Relaxed structures from a DFT study of ZrCp(NMe2)3 adsorbed on amorphous Al2O3 with 7.2 OH per nm²

They can include metastable forms and reference structures, such as a clean host or a free molecule. Learned potentials proposed many of the starting structures, and made any amorphous part.

A slab (Al72C11H51N3O122Zr), relaxed in r2SCAN+rVV10 with the first 104 atoms held:
260
Lattice="14.9465 0 0 -0.4733 14.8365 0 0 0 36" pbc="T T F"
H 10.179 3.767 5
H 2.469 11.185 5
H 1.038 0.044 5.199
H 8.275 7.462 5.199
H 3.041 3.541 5.731
H 10.277 10.959 5.731
O 0.355 0.411 5.761
O 10.582 3.503 5.829
O 7.592 7.829 5.761
O 2.872 10.921 5.829
H 12.92 3.476 6.071
H 5.21 10.895 6.071
O 3.419 3.941 6.52
O 10.655 11.36 6.52
H 5.532 0.909 6.611
H 12.769 8.327 6.611
O 12.959 4.206 6.703
H 6.51 6.627 6.696
O 5.249 11.624 6.703
H 13.746 14.045 6.696
O 0.907 3.279 6.923
O 9.609 5.759 6.856
O 8.144 10.697 6.923
O 1.899 13.177 6.856
O 2.869 1.349 7.008
O 5.553 1.782 7.013
O 10.105 8.767 7.008
O 12.79 9.2 7.013
O 9.796 0.95 7.106
Al 0.861 1.464 7.097
Al 9.611 2.621 7.104
O 7.967 3.343 7.13
Al 11.228 4.802 7.081
O 2.086 8.368 7.106
Al 8.097 8.883 7.097
Al 1.901 10.039 7.104
O 0.257 10.761 7.13
Al 3.518 12.22 7.081
O 6.423 5.827 7.281
O 13.659 13.245 7.281
Al 8.091 5.105 7.485
Al 0.382 12.523 7.485
Al 4.02 2.601 7.626
O 11.853 6.381 7.639
Al 11.257 10.019 7.626
O 4.143 13.8 7.639
O 14.057 1.818 7.656
O 6.348 9.236 7.656
Al 2.06 4.405 7.78
Al 10.14 7.227 7.85
Al 9.296 11.824 7.78
Al 2.43 14.646 7.85
Al 14.329 3.701 7.858
Al 6.62 11.12 7.858
O 3.364 5.818 8.201
O 10.601 13.236 8.201
Al 6.812 2.434 8.336
O 10.482 3.667 8.326
Al 14.049 9.853 8.336
O 2.772 11.086 8.326
Al 10.332 0.011 8.432
O 1.192 0.202 8.424
Al 2.622 7.429 8.432
O 8.428 7.62 8.424
O 5.396 3.583 8.509
O 0.506 5.039 8.528
Al 5.085 5.312 8.5
O 12.633 11.001 8.509
O 7.743 12.458 8.528
Al 12.322 12.73 8.5
O 2.82 3.28 8.972
O 10.057 10.698 8.972
Al 12.64 7.015 9.114
Al 4.93 14.433 9.114
O 6.635 0.832 9.174
Al 13.199 1.683 9.16
O 8.344 5.219 9.245
O 13.872 8.251 9.174
Al 5.489 9.102 9.16
O 0.634 12.637 9.245
O 11.574 0.961 9.329
O 3.864 8.38 9.329
O 13.266 3.426 9.36
O 5.556 10.844 9.36
O 3.74 0.205 9.503
O 10.977 7.623 9.503
O 8.234 2.634 9.619
O 0.524 10.053 9.619
Al 7.493 6.851 9.739
O 1.411 7.275 9.674
Al -0.216 14.27 9.739
O 8.648 14.694 9.674
Al 9.451 3.925 9.782
Al 1.741 11.344 9.782
O 5.783 6.028 9.955
O 13.02 13.446 9.955
O 13.334 5.786 10.122
O 5.624 13.205 10.122
Al 0.323 5.853 10.183
Al 7.559 13.271 10.183
O 14.385 0.993 10.252
O 6.675 8.411 10.252
Al 7.978 1.094 10.604
Al 0.268 8.512 10.604
Al 2.66 3.527 10.646
Al 9.89 10.982 10.642
Al 12.509 4.328 10.7
Al 4.803 11.742 10.706
O 2.998 11.913 10.94
O 10.704 4.459 10.957
Al 2.935 0.379 11.087
Al 11.047 0.921 11.083
Al 10.181 7.836 11.087
Al 3.341 8.341 11.078
O 1.123 4.364 11.187
O 8.627 6.927 11.209
O 8.364 11.813 11.203
O 0.9 14.346 11.207
O 3.995 4.324 11.506
O 11.247 11.762 11.489
O 9.547 1.707 11.564
O 2.835 2.067 11.576
O 0.144 6.922 11.623
O 1.845 9.127 11.568
O 4.654 9.462 11.639
O 10.07 9.527 11.578
O 7.383 14.339 11.623
O 12.362 2.05 11.666
Al 5.179 5.74 11.683
Al 12.422 13.174 11.69
O 6.596 1.671 11.755
O 13.896 9.132 11.781
Al 13.953 1.246 11.897
Al 6.235 8.649 11.899
O 3.721 6.915 12.053
O 10.958 14.342 12.066
O 11.399 7.219 12.17
O 3.62 14.518 12.226
O 6.628 4.741 12.321
O 13.905 12.202 12.33
O 12.694 4.529 12.514
O 6.233 7.048 12.523
O 5.03 11.937 12.489
O 13.462 14.492 12.532
Al 7.816 6.266 12.695
Al 0.109 13.715 12.706
Al 5.412 0.729 12.783
Al 6.622 3.078 12.827
Al 10.825 4.841 12.815
Al 12.677 8.224 12.773
Al 13.912 10.546 12.847
Al 3.26 12.419 12.812
Al 0.674 3.86 12.867
O 6.824 9.905 12.942
Al 7.891 11.301 12.886
O 14.492 2.509 12.977
Al 10.911 10.846 13.023
Al 3.672 3.435 13.056
Al 9.47 2.042 13.309
O 9.096 5.134 13.328
Al 0.353 6.903 13.33
Al 1.804 9.523 13.304
Al 7.554 14.279 13.327
Al 4.849 10.28 13.397
O 1.467 12.656 13.371
O 5.035 2.412 13.51
Al 12.554 2.793 13.472
O 10.792 3.157 13.547
O 12.312 9.886 13.508
O 3.099 10.661 13.53
H 8.669 4.232 13.645
H 1.08 11.739 13.66
O 8.056 2.901 13.794
O 2.048 3.138 13.776
O 0.106 5.222 13.801
O 0.397 10.388 13.813
O 9.298 10.566 13.773
O 1.289 0.07 13.911
O 9.496 0.327 13.869
O 3.972 5.086 13.91
Al 3.523 7.01 13.922
O 13.63 7.235 13.923
O 8.56 7.439 13.907
O 1.804 7.785 13.876
O 11.232 12.505 13.893
O 7.373 12.631 13.896
Al 10.731 14.392 13.938
O 5.928 14.671 13.945
Al 13.159 5.455 14.078
O 4.623 8.545 14.111
O 12.318 1.096 14.194
O 11.376 5.77 14.323
O 3.718 13.191 14.463
Al 1.486 1.661 14.623
Al 8.721 9.065 14.567
Al 5.533 12.935 14.612
Al 2.131 13.952 14.839
O 13.103 3.817 14.941
H 4.017 5.048 14.882
Al 9.863 6.542 14.865
H 5.146 8.395 14.908
O 5.44 11.107 14.938
H 11.331 12.428 14.856
H 12.853 0.915 14.977
H 6.265 10.628 15.217
O 2.973 0.902 15.369
H 13.899 3.427 15.357
O 10.211 8.336 15.361
O 7.431 9.536 15.626
O 3.615 6.696 15.681
O 10.78 14.043 15.693
H 3.762 1.282 15.754
O 0.276 2.181 15.764
H 10.965 8.714 15.812
H 3.267 11.108 16.092
H 7.471 14.775 16.065
H 5.636 0.491 16.214
O 9.206 5.858 16.297
H 3.076 7.235 16.259
H 1.094 12.443 16.32
H 8.036 13.119 16.296
O 1.415 13.345 16.292
H 10.472 14.722 16.293
H 9.345 4.93 16.479
N 5.928 13.378 16.529
H 0.256 1.762 16.625
H 7.459 9.686 16.577
C 7.324 13.861 16.656
C 5.066 14.508 16.94
H 4.561 8.937 17.006
H 4.019 14.199 16.99
C 3.448 10.864 17.128
C 4.136 9.727 17.609
H 9.082 10.768 17.59
H 7.552 14.122 17.698
H 5.845 0.06 17.916
Zr 5.59 11.751 18.146
H 8.142 8.541 18.183
C 3.09 11.658 18.246
H 2.547 12.591 18.18
H 8.306 12.174 18.315
N 7.135 10.401 18.375
C 8.423 11.09 18.409
H 6.417 8.422 18.514
C 7.311 8.998 18.737
C 4.192 9.813 19.022
H 8.95 10.903 19.354
C 3.546 11.004 19.416
H 3.998 13.961 19.536
H 4.652 9.1 19.688
H 7.542 8.897 19.806
N 5.847 12.966 19.794
C 4.804 13.86 20.263
H 3.432 11.357 20.429
H 5.677 0.029 20.455
H 7.606 12.085 20.557
C 6.842 12.806 20.838
H 7.34 13.761 21.059
H 4.364 13.501 21.206
H 6.382 12.458 21.775

A slab (Al72C11H51N3O122Zr), relaxed in r2SCAN+rVV10 with the first 104 atoms held:
260
Lattice="14.9465 0 0 -0.4733 14.8365 0 0 0 36" pbc="T T F"
H 10.179 3.767 5
H 2.469 11.185 5
H 1.038 0.044 5.199
H 8.275 7.462 5.199
H 3.041 3.541 5.731
H 10.277 10.959 5.731
O 0.355 0.411 5.761
O 10.582 3.503 5.829
O 7.592 7.829 5.761
O 2.872 10.921 5.829
H 12.92 3.476 6.071
H 5.21 10.895 6.071
O 3.419 3.941 6.52
O 10.655 11.36 6.52
H 5.532 0.909 6.611
H 12.769 8.327 6.611
O 12.959 4.206 6.703
H 6.51 6.627 6.696
O 5.249 11.624 6.703
H 13.746 14.045 6.696
O 0.907 3.279 6.923
O 9.609 5.759 6.856
O 8.144 10.697 6.923
O 1.899 13.177 6.856
O 2.869 1.349 7.008
O 5.553 1.782 7.013
O 10.105 8.767 7.008
O 12.79 9.2 7.013
O 9.796 0.95 7.106
Al 0.861 1.464 7.097
Al 9.611 2.621 7.104
O 7.967 3.343 7.13
Al 11.228 4.802 7.081
O 2.086 8.368 7.106
Al 8.097 8.883 7.097
Al 1.901 10.039 7.104
O 0.257 10.761 7.13
Al 3.518 12.22 7.081
O 6.423 5.827 7.281
O 13.659 13.245 7.281
Al 8.091 5.105 7.485
Al 0.382 12.523 7.485
Al 4.02 2.601 7.626
O 11.853 6.381 7.639
Al 11.257 10.019 7.626
O 4.143 13.8 7.639
O 14.057 1.818 7.656
O 6.348 9.236 7.656
Al 2.06 4.405 7.78
Al 10.14 7.227 7.85
Al 9.296 11.824 7.78
Al 2.43 14.646 7.85
Al 14.329 3.701 7.858
Al 6.62 11.12 7.858
O 3.364 5.818 8.201
O 10.601 13.236 8.201
Al 6.812 2.434 8.336
O 10.482 3.667 8.326
Al 14.049 9.853 8.336
O 2.772 11.086 8.326
Al 10.332 0.011 8.432
O 1.192 0.202 8.424
Al 2.622 7.429 8.432
O 8.428 7.62 8.424
O 5.396 3.583 8.509
O 0.506 5.039 8.528
Al 5.085 5.312 8.5
O 12.633 11.001 8.509
O 7.743 12.458 8.528
Al 12.322 12.73 8.5
O 2.82 3.28 8.972
O 10.057 10.698 8.972
Al 12.64 7.015 9.114
Al 4.93 14.433 9.114
O 6.635 0.832 9.174
Al 13.199 1.683 9.16
O 8.344 5.219 9.245
O 13.872 8.251 9.174
Al 5.489 9.102 9.16
O 0.634 12.637 9.245
O 11.574 0.961 9.329
O 3.864 8.38 9.329
O 13.266 3.426 9.36
O 5.556 10.844 9.36
O 3.74 0.205 9.503
O 10.977 7.623 9.503
O 8.234 2.634 9.619
O 0.524 10.053 9.619
Al 7.493 6.851 9.739
O 1.411 7.275 9.674
Al -0.216 14.27 9.739
O 8.648 14.694 9.674
Al 9.451 3.925 9.782
Al 1.741 11.344 9.782
O 5.783 6.028 9.955
O 13.02 13.446 9.955
O 13.334 5.786 10.122
O 5.624 13.205 10.122
Al 0.323 5.853 10.183
Al 7.559 13.271 10.183
O 14.385 0.993 10.252
O 6.675 8.411 10.252
Al 7.978 1.094 10.604
Al 0.268 8.512 10.604
Al 2.668 3.547 10.643
Al 9.882 10.964 10.642
Al 12.512 4.327 10.7
Al 4.814 11.744 10.692
O 3.045 11.88 10.892
O 10.708 4.461 10.952
Al 2.945 0.4 11.084
Al 11.049 0.917 11.085
Al 10.169 7.82 11.086
Al 3.335 8.342 11.082
O 1.124 4.359 11.193
O 8.613 6.926 11.214
O 8.346 11.787 11.195
O 0.881 14.433 11.227
O 4.003 4.343 11.501
O 11.212 11.757 11.506
O 9.549 1.699 11.57
O 2.881 2.091 11.574
O 0.148 6.916 11.622
O 1.832 9.118 11.57
O 10.048 9.508 11.575
O 7.384 14.338 11.626
O 12.363 2.042 11.666
Al 5.182 5.752 11.687
O 4.648 9.467 11.656
Al 12.406 13.165 11.692
O 6.621 1.683 11.77
O 13.851 9.099 11.766
Al 13.953 1.232 11.892
Al 6.237 8.658 11.898
O 3.724 6.925 12.066
O 10.959 14.34 12.075
O 11.363 7.16 12.179
O 3.666 14.549 12.168
O 6.636 4.765 12.333
O 13.791 12.171 12.389
O 12.708 4.523 12.512
O 6.229 7.068 12.535
O 4.989 11.968 12.515
O 13.471 14.486 12.537
Al 7.815 6.286 12.716
Al 0.109 13.704 12.727
Al 5.397 0.771 12.776
Al 6.64 3.101 12.833
Al 10.842 4.873 12.806
Al 12.645 8.18 12.779
Al 13.844 10.504 12.841
Al 3.134 12.357 12.756
Al 0.679 3.832 12.875
Al 7.902 11.263 12.879
O 1.367 12.459 12.874
O 14.5 2.479 12.978
Al 3.666 3.418 13.036
O 6.757 9.934 12.961
Al 10.882 10.839 13.044
Al 9.48 2.054 13.313
O 9.112 5.161 13.341
Al 0.342 6.875 13.327
Al 1.775 9.481 13.311
H 0.991 11.627 13.279
Al 7.56 14.294 13.333
Al 4.826 10.227 13.436
O 5.057 2.442 13.509
Al 12.549 2.782 13.462
O 10.796 3.176 13.533
O 12.262 9.84 13.5
O 3.076 10.62 13.515
H 8.692 4.253 13.655
O 8.073 2.925 13.796
O 2.047 3.079 13.75
O 0.112 5.197 13.807
O 0.331 10.302 13.813
O 9.268 10.523 13.788
O 7.329 12.621 13.819
O 9.485 0.332 13.887
O 3.921 5.069 13.913
Al 3.502 6.982 13.94
O 13.623 7.207 13.919
O 8.559 7.452 13.937
O 1.786 7.754 13.881
O 11.119 12.487 13.929
Al 10.726 14.393 13.948
O 5.888 14.628 13.924
Al 13.168 5.425 14.097
Al 5.422 12.855 14.104
O 0.845 14.685 14.099
O 12.303 1.092 14.183
O 4.584 8.535 14.166
O 11.393 5.746 14.349
O 3.622 13.143 14.374
Al 1.532 1.557 14.578
Al 8.756 9.047 14.662
O 13.119 3.779 14.941
H 3.971 5.018 14.884
Al 9.866 6.509 14.871
O 5.39 11.21 14.947
H 11.123 12.422 14.901
H 12.71 0.957 15.048
H 4.947 8.412 15.052
H 0.729 11.751 15.064
O 3.11 0.922 15.197
Al 2.2 13.85 15.217
H 13.929 3.383 15.325
H 6.199 10.815 15.337
O 10.262 8.293 15.374
H 3.834 1.37 15.636
O 1.138 12.421 15.633
O 0.328 2.109 15.72
O 3.604 6.669 15.69
O 10.813 14.087 15.711
O 7.554 9.596 15.792
H 13.269 12.371 15.822
H 10.879 8.604 16.036
H 13.175 9.902 15.97
H 3.456 10.472 15.991
H 1.226 8.98 16.231
O 9.179 5.848 16.297
H 3.199 7.278 16.31
H 10.306 14.643 16.3
H 9.304 4.928 16.522
H 7.371 9.058 16.564
H 0.468 1.986 16.659
C 2.977 10.178 16.912
C 13.462 12.345 16.907
C 1.803 9.404 17.041
C 13.45 9.975 17.035
H 4.415 12.979 16.979
H 14.002 13.272 17.147
H 4.408 14.749 17.116
N 2.487 13.812 17.187
H 14.012 9.079 17.292
N 14.211 11.169 17.304
H 12.493 12.414 17.421
C 3.925 13.822 17.471
H 2.799 1.069 17.597
H 12.515 9.964 17.622
H 1.28 0.153 17.699
Zr 1.188 11.772 17.724
C 2.355 0.11 17.899
C 3.367 10.589 18.213
C 1.47 9.341 18.42
H 4.23 11.192 18.453
H 4.131 13.759 18.547
H 0.616 8.84 18.85
H 2.477 0.021 18.979
C 2.445 10.058 19.141
H 13.596 12.366 19.547
N 0.733 12.623 19.582
H 2.76 12.916 20.081
H 2.461 10.201 20.21
C 14.387 12.673 20.23
C 1.766 12.955 20.536
H 14.156 13.688 20.592
H 1.637 13.966 20.957
H 14.348 12.009 21.109
H 1.77 12.261 21.393

A slab (Al72C11H51N3O122Zr), relaxed in r2SCAN+rVV10 with the first 104 atoms held:
260
Lattice="14.9465 0 0 -0.4733 14.8365 0 0 0 36" pbc="T T F"
H 10.179 3.767 5
H 2.469 11.185 5
H 1.038 0.044 5.199
H 8.275 7.462 5.199
H 3.041 3.541 5.731
H 10.277 10.959 5.731
O 0.355 0.411 5.761
O 10.582 3.503 5.829
O 7.592 7.829 5.761
O 2.872 10.921 5.829
H 12.92 3.476 6.071
H 5.21 10.895 6.071
O 3.419 3.941 6.52
O 10.655 11.36 6.52
H 5.532 0.909 6.611
H 12.769 8.327 6.611
O 12.959 4.206 6.703
H 6.51 6.627 6.696
O 5.249 11.624 6.703
H 13.746 14.045 6.696
O 0.907 3.279 6.923
O 9.609 5.759 6.856
O 8.144 10.697 6.923
O 1.899 13.177 6.856
O 2.869 1.349 7.008
O 5.553 1.782 7.013
O 10.105 8.767 7.008
O 12.79 9.2 7.013
O 9.796 0.95 7.106
Al 0.861 1.464 7.097
Al 9.611 2.621 7.104
O 7.967 3.343 7.13
Al 11.228 4.802 7.081
O 2.086 8.368 7.106
Al 8.097 8.883 7.097
Al 1.901 10.039 7.104
O 0.257 10.761 7.13
Al 3.518 12.22 7.081
O 6.423 5.827 7.281
O 13.659 13.245 7.281
Al 8.091 5.105 7.485
Al 0.382 12.523 7.485
Al 4.02 2.601 7.626
O 11.853 6.381 7.639
Al 11.257 10.019 7.626
O 4.143 13.8 7.639
O 14.057 1.818 7.656
O 6.348 9.236 7.656
Al 2.06 4.405 7.78
Al 10.14 7.227 7.85
Al 9.296 11.824 7.78
Al 2.43 14.646 7.85
Al 14.329 3.701 7.858
Al 6.62 11.12 7.858
O 3.364 5.818 8.201
O 10.601 13.236 8.201
Al 6.812 2.434 8.336
O 10.482 3.667 8.326
Al 14.049 9.853 8.336
O 2.772 11.086 8.326
Al 10.332 0.011 8.432
O 1.192 0.202 8.424
Al 2.622 7.429 8.432
O 8.428 7.62 8.424
O 5.396 3.583 8.509
O 0.506 5.039 8.528
Al 5.085 5.312 8.5
O 12.633 11.001 8.509
O 7.743 12.458 8.528
Al 12.322 12.73 8.5
O 2.82 3.28 8.972
O 10.057 10.698 8.972
Al 12.64 7.015 9.114
Al 4.93 14.433 9.114
O 6.635 0.832 9.174
Al 13.199 1.683 9.16
O 8.344 5.219 9.245
O 13.872 8.251 9.174
Al 5.489 9.102 9.16
O 0.634 12.637 9.245
O 11.574 0.961 9.329
O 3.864 8.38 9.329
O 13.266 3.426 9.36
O 5.556 10.844 9.36
O 3.74 0.205 9.503
O 10.977 7.623 9.503
O 8.234 2.634 9.619
O 0.524 10.053 9.619
Al 7.493 6.851 9.739
O 1.411 7.275 9.674
Al -0.216 14.27 9.739
O 8.648 14.694 9.674
Al 9.451 3.925 9.782
Al 1.741 11.344 9.782
O 5.783 6.028 9.955
O 13.02 13.446 9.955
O 13.334 5.786 10.122
O 5.624 13.205 10.122
Al 0.323 5.853 10.183
Al 7.559 13.271 10.183
O 14.385 0.993 10.252
O 6.675 8.411 10.252
Al 7.978 1.094 10.604
Al 0.268 8.512 10.604
Al 2.661 3.529 10.644
Al 9.882 10.975 10.643
Al 12.51 4.328 10.698
Al 4.808 11.741 10.712
O 3.004 11.911 10.938
O 10.704 4.455 10.957
Al 2.929 0.38 11.084
Al 11.046 0.919 11.084
Al 10.18 7.833 11.087
Al 3.345 8.344 11.078
O 1.123 4.366 11.182
O 8.626 6.921 11.205
O 8.352 11.811 11.203
O 0.895 14.352 11.212
O 3.998 4.328 11.502
O 11.237 11.764 11.489
O 9.543 1.702 11.568
O 2.842 2.069 11.574
O 0.145 6.92 11.622
O 1.849 9.124 11.566
O 4.661 9.458 11.647
O 10.051 9.521 11.577
O 7.381 14.34 11.624
O 6.591 1.682 11.745
O 12.361 2.044 11.667
Al 5.182 5.745 11.682
Al 12.42 13.173 11.689
O 13.893 9.127 11.781
Al 13.954 1.243 11.896
Al 6.245 8.655 11.904
O 3.724 6.915 12.05
O 10.951 14.34 12.067
O 11.393 7.219 12.176
O 3.616 14.521 12.223
O 6.627 4.744 12.327
O 13.901 12.201 12.326
O 12.698 4.52 12.51
O 6.236 7.054 12.525
O 5.033 11.936 12.505
O 13.456 14.49 12.528
Al 7.82 6.269 12.695
Al 0.101 13.714 12.714
Al 5.414 0.729 12.757
Al 6.623 3.08 12.829
Al 10.827 4.826 12.812
Al 12.667 8.229 12.782
Al 13.915 10.545 12.845
Al 3.252 12.41 12.813
Al 0.669 3.865 12.859
Al 7.879 11.305 12.887
O 14.494 2.509 12.971
Al 3.672 3.442 13.047
O 6.803 9.916 12.971
Al 10.917 10.867 13.032
Al 9.468 2.034 13.314
O 9.098 5.135 13.334
Al 0.343 6.908 13.328
Al 1.806 9.523 13.301
Al 7.549 14.273 13.328
Al 4.855 10.28 13.41
O 1.469 12.662 13.351
O 5.029 2.409 13.514
Al 12.557 2.786 13.471
O 10.791 3.148 13.546
O 12.312 9.896 13.5
O 3.103 10.663 13.516
H 8.671 4.232 13.651
H 1.089 11.762 13.677
O 8.055 2.9 13.795
O 2.047 3.155 13.76
O 0.105 5.225 13.798
O 0.396 10.376 13.807
O 9.294 10.587 13.765
O 1.265 0.073 13.93
O 9.488 0.319 13.877
O 3.972 5.091 13.91
Al 3.513 7.006 13.911
O 13.622 7.232 13.924
O 8.58 7.448 13.889
O 1.798 7.78 13.879
O 11.243 12.513 13.896
O 7.346 12.626 13.901
Al 10.732 14.393 13.94
O 5.921 14.677 13.923
Al 13.164 5.447 14.076
O 4.594 8.547 14.118
O 12.317 1.093 14.191
O 11.383 5.74 14.321
O 3.71 13.193 14.463
Al 1.504 1.674 14.613
Al 8.794 9.064 14.551
Al 5.514 12.96 14.616
Al 9.883 6.537 14.837
Al 2.138 13.986 14.824
O 13.113 3.807 14.939
H 4.019 5.057 14.882
H 11.345 12.44 14.86
H 12.8 0.92 15.007
H 4.908 8.436 15.024
O 5.397 11.105 15.013
O 3.047 0.962 15.296
H 3.909 1.384 15.273
O 10.316 8.324 15.257
H 6.22 10.675 15.334
H 13.913 3.419 15.352
O 3.635 6.731 15.683
O 10.795 14.053 15.693
O 0.324 2.206 15.776
O 7.633 9.527 15.76
H 10.963 8.658 15.877
H 3.381 10.193 16.002
H 6.332 0.671 16.128
H 2.976 7.146 16.238
H 1.635 10.276 16.228
H 7.799 14.223 16.238
O 9.193 5.934 16.289
O 1.397 13.391 16.254
H 10.425 14.689 16.304
H 7.765 12.476 16.445
H 7.504 8.874 16.453
N 5.848 13.413 16.519
H 0.256 1.726 16.602
H 9.33 5.027 16.555
H 4.786 0.031 16.704
H 1.858 12.651 16.681
C 2.596 10.197 16.757
C 7.307 13.404 16.78
C 5.394 14.792 16.814
H 5.541 9.108 17.336
H 2.604 9.232 17.293
H 7.602 10.791 17.713
N 2.768 11.31 17.677
H 6.127 0.239 17.839
H 7.521 13.55 17.846
Zr 4.675 12.047 18.042
H 2.72 14.015 18.045
C 5.695 9.756 18.187
H 0.733 11.43 18.222
C 6.77 10.659 18.383
C 1.717 11.287 18.685
H 3.944 0.534 18.9
C 3.152 14.325 19.004
H 1.697 10.322 19.214
C 4.822 9.863 19.29
H 3.903 9.315 19.428
H 1.862 12.075 19.423
N 4.258 13.475 19.433
C 6.553 11.331 19.602
H 2.337 14.296 19.74
H 7.198 12.084 20.03
C 5.343 10.845 20.16
H 5.521 0.133 20.68
C 4.74 13.915 20.722
H 4.891 11.166 21.085
H 5.597 13.332 21.051
H 3.955 13.842 21.488
